Relaxed structures from a DFT study of the Si vacancy at the Si core of the basal 30° Shockley partial in SiC (P63mc)

They can include metastable forms and reference structures, such as a clean host or a free molecule. Learned potentials proposed many of the starting structures, and made any amorphous part.

The defect in the perfect supercell (C448Si447, charge +1, net moment 1 μB), relaxed in r2SCAN:
895
Lattice="18.6574 -20.1532 -1.5388 18.6574 20.1532 1.5388 0 0 12.3107" pbc="T T T"
Si 17.751 -17.641 0.033
C 17.765 -15.749 0.011
Si 15.988 -15.118 0.012
Si 21.313 -15.135 -0.001
C 15.991 -13.232 0.008
C 21.317 -13.244 -0.002
Si 14.214 -12.598 0.006
Si 19.543 -12.604 0.005
Si 24.875 -12.601 -0.001
C 14.215 -10.704 0.002
C 19.545 -10.71 0.003
C 24.876 -10.707 0
Si 10.662 -10.079 -0.001
Si 15.992 -10.081 0.003
Si 21.322 -10.083 0.001
Si 26.654 -10.08 -0.001
C 10.661 -8.19 -0.003
C 15.993 -8.193 0.001
C 21.323 -8.195 0.001
C 26.655 -8.191 0
Si 7.108 -7.559 -0.006
Si 12.439 -7.56 -0.001
Si 17.77 -7.561 0.001
Si 23.1 -7.562 0.001
Si 28.431 -7.559 0
C 7.105 -5.662 -0.008
C 12.438 -5.665 -0.003
C 17.77 -5.667 0
C 23.101 -5.667 0.001
C 28.433 -5.663 0.001
Si 5.33 -5.04 -0.01
Si 10.662 -5.041 -0.005
Si 15.993 -5.042 -0.001
Si 21.324 -5.042 0.001
Si 26.655 -5.041 0.002
Si 31.987 -5.035 0
C 10.659 -3.152 -0.007
C 15.992 -3.153 -0.002
C 21.324 -3.153 0.001
C 26.658 -3.152 0.003
C 5.324 -3.149 -0.016
C 31.994 -3.146 0.004
Si 3.551 -2.525 -0.014
Si 8.883 -2.522 -0.009
Si 14.215 -2.521 -0.004
Si 19.547 -2.522 0
Si 24.879 -2.521 0.002
Si 30.213 -2.518 0.004
C 3.499 -0.633 -0.037
C 8.877 -0.627 -0.01
C 14.214 -0.626 -0.004
C 19.547 -0.626 -0.001
C 24.881 -0.626 0.002
C 30.22 -0.624 0.006
Si 21.324 -0.003 0
Si 26.657 -0.002 0.004
Si 31.997 0.003 0.013
C 35.713 -0.518 0.068
C 37.1 0.166 0.37
C 0.746 -0.519 1.415
Si 20.425 -17.632 1.545
C 20.43 -15.744 1.544
Si 18.654 -15.118 1.549
C 13.325 -13.227 1.545
C 18.655 -13.233 1.546
C 23.985 -13.233 1.538
Si 16.879 -12.598 1.546
Si 22.208 -12.604 1.538
C 11.55 -10.702 1.539
C 16.88 -10.705 1.542
C 22.21 -10.71 1.539
Si 13.327 -10.079 1.54
Si 18.657 -10.082 1.542
Si 23.987 -10.082 1.539
C 7.996 -8.189 1.534
C 13.327 -8.191 1.538
C 18.658 -8.194 1.54
C 23.989 -8.194 1.54
C 29.321 -8.188 1.538
Si 9.773 -7.559 1.535
Si 15.104 -7.56 1.539
Si 20.435 -7.562 1.54
Si 25.766 -7.56 1.539
C 9.771 -5.663 1.534
C 15.104 -5.666 1.538
C 20.435 -5.667 1.54
C 25.767 -5.665 1.54
C 31.1 -5.66 1.538
Si 7.995 -5.04 1.531
Si 13.327 -5.041 1.536
Si 18.658 -5.042 1.539
Si 23.99 -5.042 1.54
Si 29.321 -5.039 1.54
C 7.99 -3.15 1.528
C 13.325 -3.152 1.535
C 18.658 -3.153 1.538
C 23.991 -3.153 1.541
C 29.325 -3.15 1.542
Si 6.214 -2.522 1.525
Si 11.549 -2.521 1.533
Si 16.881 -2.521 1.537
Si 22.213 -2.522 1.54
Si 27.546 -2.52 1.542
Si 32.882 -2.512 1.539
C 6.195 -0.628 1.517
C 11.546 -0.626 1.532
C 16.88 -0.626 1.536
C 22.213 -0.627 1.539
C 27.548 -0.626 1.542
C 32.887 -0.619 1.546
Si 2.595 0.019 1.494
Si 7.986 -0.002 1.525
Si 13.325 -0.002 1.534
Si 18.658 -0.003 1.538
Si 23.991 -0.003 1.541
Si 29.324 -0.001 1.545
C 2.656 1.887 1.54
C 7.987 1.884 1.531
C 13.324 1.887 1.535
C 18.657 1.887 1.537
C 23.989 1.886 1.541
C 29.321 1.887 1.546
Si 4.434 2.516 1.534
Si 9.769 2.517 1.533
Si 15.103 2.518 1.536
Si 20.434 2.518 1.538
Si 25.766 2.517 1.543
C 4.435 4.406 1.536
C 9.769 4.411 1.535
C 15.102 4.414 1.536
C 20.434 4.414 1.538
C 25.765 4.412 1.542
C 31.096 4.413 1.548
Si 7.993 5.035 1.535
Si 13.326 5.038 1.536
Si 18.657 5.037 1.537
Si 23.988 5.036 1.54
Si 29.317 5.037 1.545
C 7.994 6.922 1.537
C 13.327 6.927 1.536
C 18.657 6.928 1.536
C 23.988 6.926 1.538
C 29.319 6.925 1.542
Si 11.55 7.557 1.537
Si 16.881 7.559 1.536
Si 22.211 7.557 1.536
Si 27.541 7.556 1.539
C 11.551 9.453 1.538
C 16.882 9.456 1.535
C 22.211 9.454 1.534
C 27.542 9.451 1.537
Si 13.328 10.078 1.537
Si 18.658 10.078 1.534
Si 23.988 10.075 1.535
C 13.331 11.969 1.537
C 18.66 11.972 1.53
C 23.987 11.968 1.533
Si 15.106 12.602 1.535
Si 20.436 12.598 1.53
C 15.11 14.501 1.535
C 20.437 14.502 1.522
Si 18.669 15.128 1.513
C 18.683 17.055 1.489
Si 16.927 17.699 1.544
C 18.648 -18.255 1.564
C 15.101 -15.737 1.554
Si 34.657 0.023 1.571
C 34.637 1.899 1.565
Si 31.094 2.52 1.55
C 3.505 -0.622 3.032
Si 19.519 17.698 3.033
Si 17.761 -17.627 3.097
C 17.766 -15.739 3.092
Si 15.989 -15.113 3.091
Si 21.322 -15.117 3.079
C 15.991 -13.228 3.086
C 21.321 -13.232 3.08
Si 14.214 -12.596 3.083
Si 19.544 -12.601 3.084
Si 24.875 -12.599 3.077
C 14.215 -10.703 3.08
C 19.545 -10.708 3.082
C 24.876 -10.705 3.078
Si 10.662 -10.079 3.077
Si 15.992 -10.08 3.081
Si 21.322 -10.083 3.079
Si 26.654 -10.079 3.077
C 10.661 -8.19 3.075
C 15.993 -8.192 3.079
C 21.324 -8.194 3.079
C 26.655 -8.191 3.078
Si 7.107 -7.558 3.071
Si 12.439 -7.559 3.076
Si 17.77 -7.561 3.079
Si 23.101 -7.561 3.079
Si 28.432 -7.558 3.078
C 7.104 -5.662 3.069
C 12.438 -5.665 3.075
C 17.77 -5.667 3.078
C 23.101 -5.667 3.079
C 28.434 -5.663 3.079
Si 5.328 -5.038 3.067
Si 10.661 -5.041 3.072
Si 15.993 -5.042 3.077
Si 21.324 -5.042 3.079
Si 26.656 -5.041 3.079
Si 31.989 -5.035 3.076
C 10.658 -3.151 3.07
C 15.992 -3.153 3.076
C 21.324 -3.153 3.078
C 26.658 -3.152 3.081
C 5.32 -3.147 3.061
C 31.994 -3.146 3.078
Si 3.542 -2.515 3.056
Si 8.882 -2.521 3.067
Si 14.215 -2.521 3.074
Si 19.547 -2.522 3.077
Si 24.879 -2.521 3.08
Si 30.213 -2.519 3.08
C 8.875 -0.626 3.063
C 14.213 -0.626 3.073
C 19.547 -0.626 3.077
C 24.881 -0.626 3.08
C 30.215 -0.624 3.084
C 35.528 -0.613 3.103
Si 5.304 -0.001 3.052
Si 10.657 -0.002 3.069
Si 15.992 -0.002 3.075
Si 21.324 -0.003 3.078
Si 26.658 -0.002 3.082
Si 31.989 0.002 3.089
Si 37.287 0.023 3.079
C 5.321 1.884 3.068
C 10.656 1.886 3.071
C 15.991 1.887 3.075
C 21.323 1.887 3.078
C 26.656 1.886 3.082
C 31.982 1.889 3.092
Si 7.102 2.516 3.071
Si 12.436 2.518 3.073
Si 17.768 2.518 3.076
Si 23.1 2.517 3.079
Si 28.431 2.518 3.085
Si 33.751 2.527 3.1
C 7.102 4.41 3.074
C 12.436 4.413 3.074
C 17.768 4.414 3.075
C 23.1 4.413 3.078
C 28.431 4.412 3.084
Si 5.327 5.035 3.075
Si 10.66 5.037 3.074
Si 15.991 5.038 3.075
Si 21.322 5.037 3.076
Si 26.653 5.036 3.081
Si 31.981 5.039 3.088
C 10.66 6.925 3.075
C 15.992 6.928 3.075
C 21.322 6.927 3.075
C 26.653 6.925 3.078
Si 8.884 7.556 3.076
Si 14.216 7.559 3.075
Si 19.546 7.558 3.074
Si 24.876 7.556 3.076
Si 30.206 7.557 3.081
C 8.885 9.45 3.077
C 14.217 9.456 3.075
C 19.546 9.456 3.072
C 24.876 9.452 3.074
Si 10.662 10.076 3.076
Si 15.994 10.08 3.074
Si 21.323 10.077 3.072
Si 26.654 10.075 3.075
C 15.997 11.974 3.072
C 21.322 11.97 3.068
Si 12.44 12.598 3.076
Si 17.773 12.607 3.066
Si 23.097 12.599 3.07
C 17.778 14.515 3.056
C 23.091 14.501 3.066
Si 15.999 15.134 3.067
Si 21.314 15.128 3.065
C 16.013 17.032 3.064
C 21.299 17.032 3.056
C 18.659 -18.27 4.63
Si 20.435 -17.634 4.614
C 15.105 -15.742 4.631
C 20.433 -15.745 4.618
Si 18.657 -15.12 4.629
C 13.327 -13.23 4.622
C 18.656 -13.235 4.626
C 23.986 -13.231 4.617
Si 16.88 -12.599 4.624
Si 22.21 -12.6 4.619
C 11.55 -10.703 4.617
C 16.881 -10.706 4.62
C 22.21 -10.707 4.619
Si 13.327 -10.08 4.618
Si 18.657 -10.082 4.621
Si 23.988 -10.081 4.618
C 7.996 -8.189 4.611
C 13.327 -8.191 4.616
C 18.658 -8.194 4.619
C 23.989 -8.193 4.618
C 29.321 -8.188 4.616
Si 9.774 -7.559 4.613
Si 15.104 -7.561 4.617
Si 20.435 -7.562 4.618
Si 25.766 -7.56 4.617
C 9.772 -5.664 4.611
C 15.104 -5.666 4.616
C 20.435 -5.667 4.617
C 25.768 -5.665 4.618
C 31.102 -5.66 4.616
Si 7.996 -5.041 4.608
Si 13.327 -5.041 4.614
Si 18.658 -5.042 4.617
Si 23.99 -5.042 4.618
Si 29.322 -5.039 4.618
C 7.992 -3.151 4.604
C 13.325 -3.152 4.612
C 18.658 -3.153 4.616
C 23.991 -3.153 4.619
C 29.326 -3.15 4.62
Si 6.217 -2.521 4.598
Si 11.549 -2.521 4.609
Si 16.881 -2.522 4.615
Si 22.213 -2.522 4.617
Si 27.546 -2.521 4.62
Si 32.875 -2.517 4.621
C 0.886 -0.623 4.599
C 6.204 -0.626 4.59
C 11.545 -0.626 4.608
C 16.88 -0.626 4.614
C 22.214 -0.627 4.617
C 27.549 -0.626 4.622
C 32.874 -0.623 4.631
Si 2.658 0.002 4.593
Si 7.988 -0.002 4.6
Si 13.325 -0.002 4.611
Si 18.658 -0.002 4.615
Si 23.991 -0.003 4.619
Si 29.325 -0.001 4.625
Si 34.643 0.005 4.636
C 2.662 1.886 4.613
C 7.99 1.885 4.608
C 13.324 1.887 4.612
C 18.657 1.887 4.615
C 23.99 1.886 4.619
C 29.321 1.886 4.626
C 34.647 1.89 4.636
Si 4.44 2.519 4.61
Si 9.77 2.518 4.61
Si 15.102 2.518 4.613
Si 20.434 2.518 4.616
Si 25.766 2.517 4.621
Si 31.094 2.519 4.63
C 4.439 4.41 4.614
C 9.77 4.412 4.613
C 15.102 4.414 4.614
C 20.434 4.414 4.615
C 25.765 4.412 4.62
C 31.096 4.412 4.627
Si 7.994 5.036 4.612
Si 13.325 5.038 4.613
Si 18.657 5.037 4.614
Si 23.988 5.036 4.617
Si 29.318 5.037 4.623
C 7.994 6.923 4.614
C 13.326 6.927 4.614
C 18.657 6.928 4.613
C 23.988 6.926 4.615
C 29.319 6.925 4.62
Si 11.55 7.558 4.614
Si 16.88 7.559 4.613
Si 22.211 7.557 4.613
Si 27.541 7.556 4.617
C 11.551 9.453 4.615
C 16.881 9.457 4.612
C 22.211 9.454 4.61
C 27.542 9.451 4.614
Si 13.328 10.078 4.614
Si 18.657 10.079 4.61
Si 23.988 10.075 4.611
C 13.331 11.969 4.614
C 18.658 11.973 4.606
C 23.987 11.967 4.608
Si 15.107 12.603 4.61
Si 20.434 12.6 4.606
C 15.112 14.502 4.607
C 20.433 14.499 4.602
Si 18.662 15.132 4.598
C 18.66 17.03 4.585
Si 16.879 17.648 4.619
Si 7.109 -7.561 6.149
C 7.109 -5.665 6.147
Si 5.335 -5.044 6.142
Si 10.662 -5.041 6.15
C 5.333 -3.154 6.138
C 10.66 -3.152 6.148
Si 3.561 -2.525 6.128
Si 8.885 -2.521 6.143
C 3.557 -0.629 6.123
C 8.877 -0.626 6.141
Si -0.002 0.001 6.139
Si 5.333 -0.002 6.134
Si 10.658 -0.002 6.146
C 5.329 1.885 6.146
C 10.657 1.887 6.15
Si 7.107 2.518 6.148
C 19.545 9.456 6.149
Si 21.323 10.075 6.148
C 15.994 11.972 6.15
C 21.323 11.967 6.145
Si 17.77 12.601 6.144
Si 23.1 12.594 6.147
C 17.773 14.5 6.137
C 23.099 14.491 6.144
Si 15.995 15.119 6.149
Si 21.325 15.113 6.141
C 21.321 17.003 6.135
Si 19.548 17.637 6.131
Si 17.77 -17.652 6.171
C 17.773 -15.759 6.174
Si 15.993 -15.122 6.169
Si 21.323 -15.121 6.156
C 15.994 -13.235 6.163
C 21.321 -13.236 6.16
Si 14.216 -12.6 6.161
Si 19.544 -12.605 6.164
Si 24.875 -12.6 6.156
C 14.216 -10.706 6.157
C 19.545 -10.711 6.161
C 24.876 -10.706 6.157
Si 10.662 -10.079 6.155
Si 15.993 -10.082 6.159
Si 21.322 -10.084 6.159
Si 26.654 -10.08 6.155
C 10.662 -8.191 6.152
C 15.993 -8.193 6.157
C 21.323 -8.195 6.157
C 26.655 -8.191 6.156
Si 12.439 -7.56 6.154
Si 17.77 -7.562 6.157
Si 23.1 -7.562 6.157
Si 28.432 -7.558 6.156
C 12.438 -5.665 6.152
C 17.769 -5.667 6.156
C 23.101 -5.667 6.157
C 28.435 -5.663 6.157
Si 15.993 -5.042 6.154
Si 21.324 -5.042 6.156
Si 26.656 -5.041 6.157
Si 31.988 -5.038 6.156
C 15.992 -3.153 6.153
C 21.324 -3.153 6.156
C 26.659 -3.152 6.159
C 31.992 -3.148 6.161
Si 14.215 -2.521 6.151
Si 19.547 -2.522 6.155
Si 24.88 -2.521 6.158
Si 30.212 -2.519 6.162
C 14.213 -0.626 6.151
C 19.547 -0.626 6.154
C 24.882 -0.626 6.158
C 30.217 -0.625 6.167
C 35.545 -0.625 6.169
Si 15.991 -0.002 6.152
Si 21.324 -0.003 6.155
Si 26.659 -0.002 6.161
Si 31.991 0 6.172
C 15.99 1.887 6.152
C 21.323 1.887 6.155
C 26.656 1.886 6.161
C 31.988 1.887 6.171
Si 12.436 2.518 6.151
Si 17.768 2.518 6.153
Si 23.1 2.517 6.157
Si 28.431 2.517 6.164
Si 33.76 2.52 6.173
C 7.105 4.411 6.152
C 12.436 4.413 6.152
C 17.768 4.414 6.153
C 23.099 4.413 6.156
C 28.431 4.412 6.162
Si 5.33 5.036 6.152
Si 10.66 5.037 6.152
Si 15.991 5.038 6.152
Si 21.322 5.037 6.154
Si 26.653 5.036 6.159
Si 31.983 5.037 6.166
C 10.66 6.926 6.153
C 15.992 6.928 6.152
C 21.322 6.927 6.152
C 26.654 6.925 6.156
Si 8.884 7.556 6.154
Si 14.215 7.558 6.152
Si 19.545 7.558 6.151
Si 24.876 7.556 6.154
Si 30.207 7.556 6.159
C 8.885 9.45 6.155
C 14.216 9.455 6.153
C 24.876 9.452 6.15
Si 10.662 10.076 6.154
Si 15.992 10.079 6.151
Si 26.654 10.074 6.152
Si 12.441 12.597 6.154
C 15.996 17.008 6.155
C 18.678 -18.31 7.729
Si 20.437 -17.644 7.687
C 20.434 -15.758 7.694
C 15.107 -15.746 7.707
Si 18.658 -15.137 7.713
C 13.329 -13.231 7.7
C 18.656 -13.247 7.705
C 23.985 -13.237 7.696
Si 16.881 -12.605 7.702
Si 22.208 -12.606 7.7
C 11.551 -10.704 7.694
C 16.881 -10.71 7.698
C 22.21 -10.711 7.698
Si 13.328 -10.081 7.696
Si 18.657 -10.084 7.698
Si 23.987 -10.083 7.696
C 7.997 -8.191 7.689
C 13.327 -8.192 7.694
C 18.658 -8.195 7.696
C 23.989 -8.194 7.695
C 29.322 -8.188 7.694
Si 9.774 -7.56 7.691
Si 15.104 -7.561 7.695
Si 20.435 -7.562 7.696
Si 25.766 -7.56 7.695
C 9.774 -5.665 7.689
C 15.104 -5.666 7.693
C 20.435 -5.667 7.695
C 25.767 -5.665 7.696
C 31.102 -5.66 7.696
Si 7.999 -5.043 7.685
Si 13.327 -5.041 7.692
Si 18.658 -5.042 7.694
Si 23.99 -5.042 7.696
Si 29.322 -5.039 7.697
C 7.998 -3.153 7.682
C 13.325 -3.152 7.69
C 18.658 -3.153 7.694
C 23.991 -3.153 7.696
C 29.327 -3.15 7.701
Si 6.226 -2.524 7.675
Si 11.549 -2.521 7.687
Si 16.881 -2.521 7.692
Si 22.213 -2.522 7.695
Si 27.547 -2.521 7.699
Si 32.879 -2.52 7.702
C 0.914 -0.642 7.668
C 6.217 -0.629 7.675
C 11.545 -0.626 7.687
C 16.88 -0.626 7.692
C 22.214 -0.627 7.695
C 27.552 -0.626 7.702
C 32.896 -0.626 7.716
Si 2.682 -0.002 7.653
Si 7.997 -0.002 7.682
Si 13.325 -0.002 7.689
Si 18.658 -0.002 7.693
Si 23.991 -0.003 7.696
Si 29.329 -0.001 7.707
Si 34.669 0.001 7.71
C 2.667 1.88 7.687
C 7.991 1.885 7.688
C 13.324 1.887 7.69
C 18.657 1.887 7.693
C 23.989 1.886 7.696
C 29.323 1.886 7.704
C 34.657 1.881 7.714
Si 4.444 2.517 7.684
Si 9.771 2.518 7.689
Si 15.102 2.518 7.691
Si 20.434 2.518 7.694
Si 25.765 2.517 7.698
Si 31.097 2.517 7.708
C 4.44 4.407 7.691
C 9.77 4.412 7.691
C 15.102 4.414 7.691
C 20.434 4.414 7.693
C 25.765 4.412 7.697
C 31.097 4.411 7.705
Si 7.994 5.036 7.691
Si 13.326 5.037 7.691
Si 18.657 5.037 7.692
Si 23.988 5.036 7.695
Si 29.319 5.036 7.701
C 7.994 6.923 7.693
C 13.326 6.927 7.691
C 18.657 6.928 7.691
C 23.988 6.926 7.693
C 29.32 6.924 7.698
Si 11.55 7.557 7.692
Si 16.88 7.559 7.691
Si 22.211 7.556 7.691
Si 27.542 7.555 7.695
C 11.551 9.452 7.693
C 16.88 9.456 7.69
C 22.211 9.453 7.688
C 27.542 9.451 7.692
Si 13.327 10.077 7.692
Si 18.657 10.077 7.688
Si 23.989 10.073 7.689
C 13.329 11.967 7.693
C 18.658 11.969 7.685
C 23.989 11.963 7.686
Si 15.105 12.598 7.69
Si 20.436 12.593 7.683
C 15.11 14.495 7.691
C 20.436 14.489 7.679
Si 18.661 15.112 7.676
C 18.661 17.002 7.67
Si 16.884 17.633 7.692
Si 15.997 -15.134 9.247
Si 21.31 -15.138 9.239
C 15.997 -13.243 9.241
C 21.317 -13.248 9.239
Si 14.218 -12.603 9.238
Si 19.543 -12.607 9.24
Si 24.875 -12.601 9.233
C 14.218 -10.708 9.235
C 19.545 -10.712 9.237
C 24.876 -10.707 9.234
Si 10.662 -10.08 9.232
Si 15.993 -10.082 9.236
Si 21.322 -10.084 9.236
Si 26.654 -10.08 9.233
C 10.662 -8.191 9.23
C 15.993 -8.194 9.234
C 21.323 -8.195 9.235
C 26.655 -8.191 9.233
Si 7.11 -7.561 9.227
Si 12.439 -7.56 9.232
Si 17.77 -7.562 9.234
Si 23.1 -7.562 9.234
Si 28.432 -7.559 9.233
C 7.11 -5.666 9.224
C 12.438 -5.665 9.23
C 17.769 -5.667 9.233
C 23.101 -5.667 9.234
C 28.434 -5.663 9.235
Si 5.338 -5.046 9.218
Si 10.662 -5.042 9.228
Si 15.993 -5.042 9.232
Si 21.324 -5.042 9.234
Si 26.655 -5.041 9.235
Si 31.989 -5.035 9.236
C 5.339 -3.157 9.214
C 10.66 -3.152 9.226
C 15.992 -3.153 9.231
C 21.324 -3.153 9.233
C 26.658 -3.152 9.236
C 31.997 -3.145 9.243
Si 3.574 -2.535 9.194
Si 8.885 -2.522 9.223
Si 14.215 -2.521 9.229
Si 19.547 -2.522 9.232
Si 24.879 -2.521 9.235
Si 30.216 -2.519 9.241
C 3.557 -0.644 9.189
C 8.879 -0.627 9.223
C 14.213 -0.626 9.229
C 19.547 -0.626 9.232
C 24.881 -0.626 9.235
C 30.23 -0.624 9.248
Si 0.039 -0.027 9.186
Si 5.342 -0.003 9.214
Si 10.66 -0.002 9.226
Si 15.992 -0.002 9.23
Si 21.324 -0.003 9.233
Si 26.657 -0.002 9.238
C 5.322 1.88 9.226
C 10.658 1.886 9.228
C 15.991 1.887 9.23
C 21.323 1.887 9.233
C 26.655 1.886 9.238
C 31.992 1.886 9.248
Si 7.106 2.517 9.228
Si 12.437 2.518 9.229
Si 17.768 2.518 9.231
Si 23.1 2.517 9.234
Si 28.431 2.518 9.241
Si 33.763 2.518 9.249
C 7.102 4.409 9.231
C 12.436 4.413 9.23
C 17.768 4.414 9.231
C 23.1 4.413 9.233
C 28.431 4.412 9.239
Si 5.325 5.029 9.232
Si 10.66 5.037 9.23
Si 15.991 5.038 9.23
Si 21.322 5.037 9.232
Si 26.653 5.036 9.236
Si 31.985 5.035 9.243
C 10.661 6.925 9.231
C 15.992 6.928 9.23
C 21.322 6.927 9.23
C 26.654 6.925 9.234
Si 8.884 7.556 9.232
Si 14.215 7.558 9.23
Si 19.545 7.557 9.229
Si 24.876 7.555 9.231
Si 30.208 7.555 9.236
C 8.885 9.45 9.233
C 14.216 9.454 9.231
C 19.546 9.454 9.227
C 24.877 9.451 9.229
Si 10.662 10.076 9.232
Si 15.992 10.078 9.23
Si 21.323 10.073 9.227
Si 26.654 10.073 9.23
C 15.994 11.97 9.23
C 21.324 11.964 9.223
Si 12.441 12.597 9.232
Si 17.771 12.595 9.224
Si 23.103 12.59 9.224
C 17.774 14.496 9.22
C 23.104 14.486 9.22
Si 15.995 15.116 9.23
Si 21.33 15.104 9.213
C 16.002 17.006 9.235
C 21.331 16.993 9.207
Si 19.562 17.62 9.193
Si 17.774 -17.701 9.282
C 17.779 -15.79 9.259
C 35.591 -0.632 9.271
Si 32.011 0.001 9.257
Si 2.687 -0.027 10.707
C 18.669 17.012 10.739
C 18.617 -18.452 10.844
Si 20.392 -17.701 10.787
C 20.41 -15.791 10.774
C 15.102 -15.743 10.784
Si 18.652 -15.13 10.785
C 13.327 -13.23 10.777
C 18.656 -13.242 10.778
C 23.984 -13.237 10.77
Si 16.88 -12.603 10.779
Si 22.208 -12.606 10.774
C 11.55 -10.703 10.772
C 16.881 -10.709 10.775
C 22.21 -10.711 10.774
Si 13.328 -10.081 10.773
Si 18.657 -10.084 10.775
Si 23.987 -10.082 10.772
C 7.996 -8.19 10.767
C 13.327 -8.192 10.771
C 18.658 -8.195 10.773
C 23.988 -8.194 10.773
C 29.321 -8.188 10.772
Si 9.774 -7.56 10.769
Si 15.104 -7.561 10.772
Si 20.435 -7.562 10.773
Si 25.765 -7.56 10.773
C 9.772 -5.664 10.767
C 15.104 -5.666 10.771
C 20.435 -5.667 10.773
C 25.767 -5.666 10.773
C 31.1 -5.66 10.773
Si 7.997 -5.042 10.764
Si 13.327 -5.041 10.769
Si 18.658 -5.042 10.772
Si 23.989 -5.042 10.773
Si 29.321 -5.039 10.774
C 7.993 -3.152 10.762
C 13.326 -3.152 10.768
C 18.658 -3.153 10.771
C 23.991 -3.153 10.774
C 29.325 -3.15 10.776
Si 6.22 -2.524 10.757
Si 11.55 -2.521 10.766
Si 16.881 -2.521 10.77
Si 22.213 -2.522 10.773
Si 27.546 -2.521 10.775
Si 32.887 -2.512 10.783
C 6.208 -0.629 10.757
C 11.546 -0.626 10.765
C 16.88 -0.626 10.769
C 22.213 -0.627 10.772
C 27.55 -0.626 10.776
C 32.928 -0.62 10.804
Si 7.994 -0.003 10.762
Si 13.326 -0.002 10.767
Si 18.658 -0.002 10.771
Si 23.99 -0.003 10.774
Si 29.326 -0.001 10.78
Si 34.716 0.02 10.82
C 2.628 1.843 10.767
C 7.989 1.884 10.766
C 13.324 1.887 10.768
C 18.657 1.887 10.77
C 23.989 1.886 10.774
C 29.322 1.887 10.779
C 34.65 1.888 10.788
Si 4.435 2.5 10.768
Si 9.771 2.518 10.767
Si 15.103 2.518 10.769
Si 20.434 2.518 10.771
Si 25.765 2.517 10.776
Si 31.096 2.519 10.783
C 4.428 4.393 10.771
C 9.769 4.412 10.769
C 15.102 4.414 10.769
C 20.434 4.414 10.771
C 25.765 4.413 10.775
C 31.096 4.412 10.78
Si 7.993 5.035 10.769
Si 13.326 5.037 10.769
Si 18.657 5.037 10.77
Si 23.988 5.036 10.772
Si 29.318 5.037 10.777
C 7.994 6.922 10.771
C 13.326 6.927 10.769
C 18.657 6.928 10.769
C 23.988 6.926 10.771
C 29.319 6.924 10.775
Si 11.55 7.557 10.77
Si 16.88 7.558 10.769
Si 22.211 7.556 10.769
Si 27.542 7.556 10.772
C 11.551 9.453 10.771
C 16.881 9.455 10.768
C 22.211 9.453 10.767
C 27.542 9.451 10.77
Si 13.328 10.078 10.77
Si 18.658 10.076 10.767
Si 23.989 10.073 10.767
C 13.331 11.969 10.771
C 18.659 11.969 10.764
C 23.989 11.964 10.765
Si 15.107 12.601 10.771
Si 20.437 12.59 10.761
C 15.113 14.503 10.774
C 20.439 14.49 10.755
Si 18.666 15.103 10.757
Si 16.886 17.63 10.773
Si 5.314 -0.002 12.287
Si 10.659 -0.002 12.304
Si 15.992 -0.002 12.308
C 5.317 1.878 12.304
C 10.657 1.886 12.305
C 15.991 1.887 12.308
C 21.323 1.887 12.311
C 26.655 1.887 12.315
C 31.986 1.889 12.322
Si 7.102 2.515 12.304
Si 12.437 2.518 12.307
Si 17.768 2.518 12.309
Si 23.1 2.517 12.312
Si 28.431 2.518 12.317
Si 33.757 2.522 12.33
C 7.101 4.408 12.307
C 12.436 4.413 12.308
C 17.768 4.414 12.309
C 23.1 4.413 12.311
C 28.431 4.413 12.316
Si 5.324 5.029 12.309
Si 10.66 5.037 12.308
Si 15.992 5.038 12.308
Si 21.322 5.037 12.31
Si 26.653 5.036 12.314
Si 31.982 5.037 12.319
C 10.661 6.925 12.308
C 15.992 6.928 12.308
C 21.323 6.927 12.308
C 26.653 6.925 12.311
Si 8.884 7.555 12.309
Si 14.215 7.558 12.308
Si 19.546 7.557 12.307
Si 24.876 7.556 12.309
Si 30.207 7.556 12.313
C 8.885 9.45 12.31
C 14.217 9.455 12.308
C 19.546 9.455 12.306
C 24.876 9.452 12.307
Si 10.662 10.075 12.31
Si 15.993 10.078 12.307
Si 21.323 10.075 12.305
Si 26.654 10.074 12.308
C 15.996 11.971 12.307
C 21.323 11.968 12.303
Si 12.44 12.597 12.31
Si 17.771 12.599 12.303
Si 23.102 12.592 12.302
C 17.776 14.503 12.297
C 23.102 14.493 12.297
Si 16 15.13 12.315
Si 21.326 15.102 12.291
C 16.016 17.033 12.325
C 21.339 17.011 12.279
Si 19.577 17.606 12.251
